Relaxed structures: Hf3Ta3Si4

A uniaxial stress strained Hf3Ta3Si4 along [100]. Positive strain is tensile. Indices refer to the conventional cell of the ordered crystal (Amm2). On the tetragonal axes of the simpler crystal in which Hf and Ta aren't told apart, [100] is of the type <001>. The atoms and the rest of the lattice relaxed, so that the only stress is the imposed one.

Hf3Ta3Si4 (Amm2), -2% uniaxial strain along [100], relaxed in r2SCAN (VASP):
{"group": "Amm2", "cell": {"a": 3.568, "b": 9.646, "c": 9.594}, "sites": [["Hf", "2a", 0, 0, 0.0008], ["Hf", "4d", 0, 0.1745, 0.6716], ["Si", "2b", 0.5, 0, 0.5442], ["Si", "2b", 0.5, 0, 0.7975], ["Si", "4e", 0.5, 0.1242, 0.1758], ["Ta", "2a", 0, 0, 0.3467], ["Ta", "4e", 0.5, 0.2492, 0.4235]]}

Hf3Ta3Si4 (Amm2), -2% uniaxial strain along [100], relaxed in PBEsol (GPAW):
{"group": "Amm2", "cell": {"a": 3.547, "b": 9.633, "c": 9.577}, "sites": [["Hf", "2a", 0, 0, 0.0009], ["Hf", "4d", 0, 0.1744, 0.6716], ["Si", "2b", 0.5, 0, 0.5436], ["Si", "2b", 0.5, 0, 0.798], ["Si", "4e", 0.5, 0.1247, 0.176], ["Ta", "2a", 0, 0, 0.3464], ["Ta", "4e", 0.5, 0.2493, 0.4235]]}

Hf3Ta3Si4 (Amm2), -1% uniaxial strain along [100], relaxed in r2SCAN (VASP):
{"group": "Amm2", "cell": {"a": 3.605, "b": 9.618, "c": 9.566}, "sites": [["Hf", "2a", 0, 0, 0.0007], ["Hf", "4d", 0, 0.1746, 0.6717], ["Si", "2b", 0.5, 0, 0.5441], ["Si", "2b", 0.5, 0, 0.7977], ["Si", "4e", 0.5, 0.1245, 0.1756], ["Ta", "2a", 0, 0, 0.347], ["Ta", "4e", 0.5, 0.2491, 0.4235]]}

Hf3Ta3Si4 (Amm2), -1% uniaxial strain along [100], relaxed in PBEsol (GPAW):
{"group": "Amm2", "cell": {"a": 3.583, "b": 9.605, "c": 9.548}, "sites": [["Hf", "2a", 0, 0, 0.0008], ["Hf", "4d", 0, 0.1745, 0.6716], ["Si", "2b", 0.5, 0, 0.5435], ["Si", "2b", 0.5, 0, 0.7982], ["Si", "4e", 0.5, 0.1249, 0.1759], ["Ta", "2a", 0, 0, 0.3466], ["Ta", "4e", 0.5, 0.2493, 0.4235]]}

Hf3Ta3Si4 (Amm2), +1% uniaxial strain along [100], relaxed in r2SCAN (VASP):
{"group": "Amm2", "cell": {"a": 3.678, "b": 9.568, "c": 9.515}, "sites": [["Hf", "2a", 0, 0, 0.0007], ["Hf", "4d", 0, 0.1748, 0.6716], ["Si", "2b", 0.5, 0, 0.5438], ["Si", "2b", 0.5, 0, 0.7981], ["Si", "4e", 0.5, 0.125, 0.1753], ["Ta", "2a", 0, 0, 0.3475], ["Ta", "4e", 0.5, 0.2491, 0.4236]]}

Hf3Ta3Si4 (Amm2), +1% uniaxial strain along [100], relaxed in PBEsol (GPAW):
{"group": "Amm2", "cell": {"a": 3.656, "b": 9.553, "c": 9.495}, "sites": [["Hf", "2a", 0, 0, 0.0007], ["Hf", "4d", 0, 0.1747, 0.6716], ["Si", "2b", 0.5, 0, 0.5433], ["Si", "2b", 0.5, 0, 0.7985], ["Si", "4e", 0.5, 0.1253, 0.1755], ["Ta", "2a", 0, 0, 0.3472], ["Ta", "4e", 0.5, 0.2492, 0.4236]]}

Hf3Ta3Si4 (Amm2), +2% uniaxial strain along [100], relaxed in r2SCAN (VASP):
{"group": "Amm2", "cell": {"a": 3.714, "b": 9.546, "c": 9.491}, "sites": [["Hf", "2a", 0, 0, 0.0007], ["Hf", "4d", 0, 0.1749, 0.6716], ["Si", "2b", 0.5, 0, 0.5436], ["Si", "2b", 0.5, 0, 0.7983], ["Si", "4e", 0.5, 0.1252, 0.1752], ["Ta", "2a", 0, 0, 0.3477], ["Ta", "4e", 0.5, 0.249, 0.4236]]}

Hf3Ta3Si4 (Amm2), +2% uniaxial strain along [100], relaxed in PBEsol (GPAW):
{"group": "Amm2", "cell": {"a": 3.692, "b": 9.529, "c": 9.471}, "sites": [["Hf", "2a", 0, 0, 0.0007], ["Hf", "4d", 0, 0.1748, 0.6716], ["Si", "2b", 0.5, 0, 0.5431], ["Si", "2b", 0.5, 0, 0.7987], ["Si", "4e", 0.5, 0.1255, 0.1754], ["Ta", "2a", 0, 0, 0.3474], ["Ta", "4e", 0.5, 0.2492, 0.4236]]}

Hf3Ta3Si4 (Amm2), +2% uniaxial strain along [100], other dimensions held, relaxed in r2SCAN (VASP):
{"group": "Amm2", "cell": {"a": 3.714, "b": 9.592, "c": 9.539}, "sites": [["Hf", "2a", 0, 0, 0.0008], ["Hf", "4d", 0, 0.1749, 0.6716], ["Si", "2b", 0.5, 0, 0.5434], ["Si", "2b", 0.5, 0, 0.7983], ["Si", "4e", 0.5, 0.1252, 0.1753], ["Ta", "2a", 0, 0, 0.3476], ["Ta", "4e", 0.5, 0.249, 0.4236]]}

Hf3Ta3Si4 (Amm2), +2% uniaxial strain along [100], other dimensions held, relaxed in PBEsol (GPAW):
{"group": "Amm2", "cell": {"a": 3.692, "b": 9.578, "c": 9.521}, "sites": [["Hf", "2a", 0, 0, 0.0008], ["Hf", "4d", 0, 0.1747, 0.6716], ["Si", "2b", 0.5, 0, 0.5429], ["Si", "2b", 0.5, 0, 0.7987], ["Si", "4e", 0.5, 0.1255, 0.1755], ["Ta", "2a", 0, 0, 0.3473], ["Ta", "4e", 0.5, 0.2492, 0.4236]]}
